Relaxed structures: RhCu2Al4

In RhCu2Al4, one Cu atom in 8 was replaced by Mn, Fe or Ag. All runs used one cell of 28 atoms, in which the atoms and the lattice relaxed.

RhCu2Al4 (Cmmm), relaxed in PBEsol:
{"group": "Cmmm", "cell": {"a": 6.077, "b": 8.063, "c": 4.049}, "sites": [["Al", "4e", 0.25, 0.25, 0], ["Al", "4h", 0.2245, 0.5, 0.5], ["Cu", "4j", 0, 0.2362, 0.5], ["Rh", "2a", 0, 0, 0]]}

Mn substituting for Cu in RhCu2Al4 (Cmmm), 1 in 8, relaxed in PBEsol:
{"group": "Fmm2", "cell": {"a": 8.132, "b": 11.983, "c": 16.262}, "sites": [["Al", "8c", 0, 0.1089, 0.0026], ["Al", "8c", 0, 0.1134, 0.5007], ["Al", "8c", 0, 0.1328, 0.2487], ["Al", "8c", 0, 0.1396, 0.7498], ["Al", "16e", 0.2462, 0.1193, 0.1223], ["Al", "16e", 0.2495, 0.1248, 0.8753], ["Cu", "4a", 0, 0, 0.369], ["Cu", "4a", 0, 0, 0.634], ["Cu", "4a", 0, 0, 0.8669], ["Cu", "8c", 0, 0.2485, 0.1187], ["Cu", "8c", 0, 0.2498, 0.8823], ["Mn", "4a", 0, 0, 0.131], ["Rh", "8b", 0.25, 0.25, 0.4994], ["Rh", "8d", 0.2458, 0, 0.7524]]}

Mn substituting for Cu in RhCu2Al4 (Cmmm), 1 in 8, relaxed in r2SCAN:
{"group": "Fmm2", "cell": {"a": 8.154, "b": 11.995, "c": 16.288}, "sites": [["Al", "8c", 0, 0.1094, 0.0026], ["Al", "8c", 0, 0.1139, 0.5008], ["Al", "8c", 0, 0.132, 0.2486], ["Al", "8c", 0, 0.1392, 0.7498], ["Al", "16e", 0.2462, 0.1189, 0.1222], ["Al", "16e", 0.2496, 0.1249, 0.8752], ["Cu", "4a", 0, 0, 0.3697], ["Cu", "4a", 0, 0, 0.6333], ["Cu", "4a", 0, 0, 0.8675], ["Cu", "8c", 0, 0.2483, 0.1192], ["Cu", "8c", 0, 0.25, 0.8817], ["Mn", "4a", 0, 0, 0.1304], ["Rh", "8b", 0.25, 0.25, 0.4992], ["Rh", "8d", 0.2455, 0, 0.7527]]}

Fe substituting for Cu in RhCu2Al4 (Cmmm), 1 in 8, spin-polarized, relaxed in PBEsol:
{"group": "Fmm2", "cell": {"a": 8.108, "b": 12.001, "c": 16.226}, "sites": [["Al", "8c", 0, 0.1091, 0.0027], ["Al", "8c", 0, 0.1131, 0.5006], ["Al", "8c", 0, 0.1323, 0.2482], ["Al", "8c", 0, 0.1403, 0.7498], ["Al", "16e", 0.2445, 0.1188, 0.1223], ["Al", "16e", 0.2494, 0.1251, 0.8753], ["Cu", "4a", 0, 0, 0.3691], ["Cu", "4a", 0, 0, 0.6341], ["Cu", "4a", 0, 0, 0.8671], ["Cu", "8c", 0, 0.2495, 0.1187], ["Cu", "8c", 0, 0.2499, 0.8825], ["Fe", "4a", 0, 0, 0.1306], ["Rh", "8b", 0.25, 0.25, 0], ["Rh", "8d", 0.2462, 0, 0.752]]}

Fe substituting for Cu in RhCu2Al4 (Cmmm), 1 in 8, spin-polarized, relaxed in r2SCAN (doubtful):
{"group": "Fmm2", "cell": {"a": 8.141, "b": 12.047, "c": 16.244}, "sites": [["Al", "8c", 0, 0.1103, 0.0022], ["Al", "8c", 0, 0.1134, 0.5006], ["Al", "8c", 0, 0.1329, 0.2485], ["Al", "8c", 0, 0.1388, 0.7499], ["Al", "16e", 0.246, 0.1201, 0.1228], ["Al", "16e", 0.2496, 0.125, 0.8753], ["Cu", "4a", 0, 0, 0.3693], ["Cu", "4a", 0, 0, 0.6329], ["Cu", "4a", 0, 0, 0.868], ["Cu", "8c", 0, 0.2496, 0.619], ["Cu", "8c", 0, 0.2498, 0.3817], ["Fe", "4a", 0, 0, 0.13], ["Rh", "8b", 0.25, 0.25, 0.4995], ["Rh", "8d", 0.2461, 0, 0.7524]]}

Ag substituting for Cu in RhCu2Al4 (Cmmm), 1 in 8, relaxed in PBEsol:
{"group": "Fmm2", "cell": {"a": 8.144, "b": 12.224, "c": 16.207}, "sites": [["Ag", "4a", 0, 0, 0.1291], ["Al", "8c", 0, 0.1127, 0.5002], ["Al", "8c", 0, 0.115, 0.9959], ["Al", "8c", 0, 0.1377, 0.7503], ["Al", "8c", 0, 0.1392, 0.2523], ["Al", "16e", 0.2429, 0.1288, 0.6264], ["Al", "16e", 0.2498, 0.1247, 0.8751], ["Cu", "4a", 0, 0, 0.3683], ["Cu", "4a", 0, 0, 0.6321], ["Cu", "4a", 0, 0, 0.8675], ["Cu", "8c", 0, 0.2461, 0.1179], ["Cu", "8c", 0, 0.2489, 0.3814], ["Rh", "8b", 0.25, 0.25, 0.4994], ["Rh", "8d", 0.247, 0, 0.7509]]}

Ag substituting for Cu in RhCu2Al4 (Cmmm), 1 in 8, relaxed in r2SCAN:
{"group": "Fmm2", "cell": {"a": 8.17, "b": 12.235, "c": 16.236}, "sites": [["Ag", "4a", 0, 0, 0.1284], ["Al", "8c", 0, 0.1132, 0.5002], ["Al", "8c", 0, 0.1157, 0.9958], ["Al", "8c", 0, 0.1371, 0.7503], ["Al", "8c", 0, 0.1387, 0.2524], ["Al", "16e", 0.2427, 0.1289, 0.6264], ["Al", "16e", 0.2498, 0.1247, 0.8751], ["Cu", "4a", 0, 0, 0.3689], ["Cu", "4a", 0, 0, 0.6315], ["Cu", "4a", 0, 0, 0.8681], ["Cu", "8c", 0, 0.2461, 0.1185], ["Cu", "8c", 0, 0.2489, 0.3808], ["Rh", "8b", 0.25, 0.25, 0.4994], ["Rh", "8d", 0.247, 0, 0.7509]]}
